Relaxed structures from a DFT study of BOH adsorbed on W(110)

They can include metastable forms and reference structures, such as a clean host or a free molecule. Learned potentials proposed many of the starting structures, and made any amorphous part.

A slab (BHOW64), relaxed in rev-vdW-DF2 with the first 32 atoms held:
67
Lattice="10.9878 0 0 -3.6626 10.3594 0 0 0 22.5" pbc="T T F"
W 0 0 6
W 2.747 0 6
W 5.494 0 6
W 8.241 0 6
W -0.916 2.59 6
W 1.831 2.59 6
W 4.578 2.59 6
W 7.325 2.59 6
W -1.831 5.18 6
W 0.916 5.18 6
W 3.663 5.18 6
W 6.41 5.18 6
W -2.747 7.769 6
W 0 7.769 6
W 2.747 7.769 6
W 5.494 7.769 6
W 0.916 1.295 8.243
W 3.663 1.295 8.243
W 6.41 1.295 8.243
W 9.156 1.295 8.243
W 0 3.885 8.243
W 2.747 3.885 8.243
W 5.494 3.885 8.243
W 8.241 3.885 8.243
W -0.916 6.475 8.243
W 1.831 6.475 8.243
W 4.578 6.475 8.243
W 7.325 6.475 8.243
W -1.831 9.064 8.243
W 0.916 9.064 8.243
W 3.663 9.064 8.243
W 6.41 9.064 8.243
W 0.001 0.001 10.493
W 2.757 0.013 10.466
W 5.501 -0.001 10.489
W -0.916 2.59 10.491
W 1.829 2.596 10.488
W 4.578 2.59 10.49
W 7.328 2.584 10.488
W 0.904 5.188 10.496
W 3.655 5.181 10.488
W 6.399 5.167 10.465
W 9.155 5.179 10.495
W -2.747 7.769 10.485
W 0 7.772 10.494
W 2.747 7.769 10.492
W 5.493 7.766 10.493
W 4.589 10.351 10.496
W 3.658 1.288 12.642
W 5.498 3.893 12.639
W 0.901 1.312 12.659
W 6.411 1.293 12.656
W 9.164 1.278 12.66
W -0.008 3.9 12.659
W 2.744 3.886 12.655
W 8.255 3.867 12.659
W 7.292 6.424 12.66
W -0.96 6.499 12.714
W 1.81 6.475 12.657
W 4.562 6.483 12.658
W 6.453 9.04 12.712
W -1.798 9.117 12.655
W 0.933 9.057 12.659
W 3.684 9.065 12.658
B 8.24 7.766 14.185
O -2.705 7.723 15.553
H -2.894 8.564 16.005

A slab (BHOW64), relaxed in rev-vdW-DF2 with the first 32 atoms held:
67
Lattice="10.9878 0 0 -3.6626 10.3594 0 0 0 22.5" pbc="T T F"
W 0 0 6
W 2.747 0 6
W 5.494 0 6
W 8.241 0 6
W -0.916 2.59 6
W 1.831 2.59 6
W 4.578 2.59 6
W 7.325 2.59 6
W -1.831 5.18 6
W 0.916 5.18 6
W 3.663 5.18 6
W 6.41 5.18 6
W -2.747 7.769 6
W 0 7.769 6
W 2.747 7.769 6
W 5.494 7.769 6
W 0.916 1.295 8.243
W 3.663 1.295 8.243
W 6.41 1.295 8.243
W 9.156 1.295 8.243
W 0 3.885 8.243
W 2.747 3.885 8.243
W 5.494 3.885 8.243
W 8.241 3.885 8.243
W -0.916 6.475 8.243
W 1.831 6.475 8.243
W 4.578 6.475 8.243
W 7.325 6.475 8.243
W -1.831 9.064 8.243
W 0.916 9.064 8.243
W 3.663 9.064 8.243
W 6.41 9.064 8.243
W 5.493 -0.001 10.493
W 8.23 0.008 10.496
W 10.981 0.001 10.489
W -0.915 2.59 10.492
W 1.831 2.587 10.493
W 4.578 2.59 10.485
W 7.326 2.594 10.493
W -1.824 5.179 10.488
W 0.927 5.172 10.496
W 3.664 5.18 10.495
W 6.42 5.193 10.465
W -2.747 7.77 10.49
W 0.003 7.763 10.488
W 2.747 7.769 10.491
W 5.491 7.776 10.489
W -0.926 10.347 10.466
W 7.321 6.467 12.64
W -1.827 9.072 12.642
W 3.629 1.242 12.655
W 0.898 1.303 12.659
W 6.365 1.319 12.712
W 9.135 1.294 12.658
W 0.021 3.885 12.657
W 2.791 3.86 12.714
W 5.527 3.935 12.66
W 8.257 3.876 12.658
W -0.913 6.473 12.655
W 1.839 6.459 12.659
W 4.564 6.493 12.659
W 0.93 9.047 12.659
W 3.655 9.082 12.66
W 6.408 9.066 12.656
B 4.574 2.595 14.185
O 4.533 2.641 15.553
H 4.718 1.801 16.007

A slab (BHOW64), relaxed in rev-vdW-DF2 with the first 32 atoms held:
67
Lattice="10.9878 0 0 -3.6626 10.3594 0 0 0 22.5" pbc="T T F"
W 0 0 6
W 2.747 0 6
W 5.494 0 6
W 8.241 0 6
W -0.916 2.59 6
W 1.831 2.59 6
W 4.578 2.59 6
W 7.325 2.59 6
W -1.831 5.18 6
W 0.916 5.18 6
W 3.663 5.18 6
W 6.41 5.18 6
W -2.747 7.769 6
W 0 7.769 6
W 2.747 7.769 6
W 5.494 7.769 6
W 0.916 1.295 8.243
W 3.663 1.295 8.243
W 6.41 1.295 8.243
W 9.156 1.295 8.243
W 0 3.885 8.243
W 2.747 3.885 8.243
W 5.494 3.885 8.243
W 8.241 3.885 8.243
W -0.916 6.475 8.243
W 1.831 6.475 8.243
W 4.578 6.475 8.243
W 7.325 6.475 8.243
W -1.831 9.064 8.243
W 0.916 9.064 8.243
W 3.663 9.064 8.243
W 6.41 9.064 8.243
W 0 0 10.485
W 2.747 0.002 10.495
W 5.494 0 10.491
W -0.912 2.592 10.493
W 1.84 2.604 10.464
W 4.585 2.589 10.488
W 7.336 2.582 10.496
W -1.831 5.18 10.492
W 0.912 5.186 10.488
W 3.663 5.18 10.489
W 6.413 5.173 10.489
W -0.011 7.778 10.496
W 2.74 7.77 10.488
W 5.485 7.756 10.466
W 8.238 7.768 10.494
W 4.578 10.358 10.494
W 2.741 3.878 12.639
W 4.584 6.481 12.641
W 0.952 1.342 12.66
W 3.684 1.288 12.659
W 6.428 1.293 12.66
W 9.193 1.262 12.712
W -0.013 3.897 12.659
W 5.496 3.884 12.656
W 8.247 3.865 12.658
W -0.923 6.494 12.657
W 1.829 6.476 12.655
W 7.338 6.461 12.659
W 6.371 9.015 12.655
W -1.869 9.098 12.714
W 0.899 9.067 12.659
W 3.642 9.072 12.659
B 0.005 0 14.185
O -3.605 10.334 15.554
H 6.53 10.197 16.003
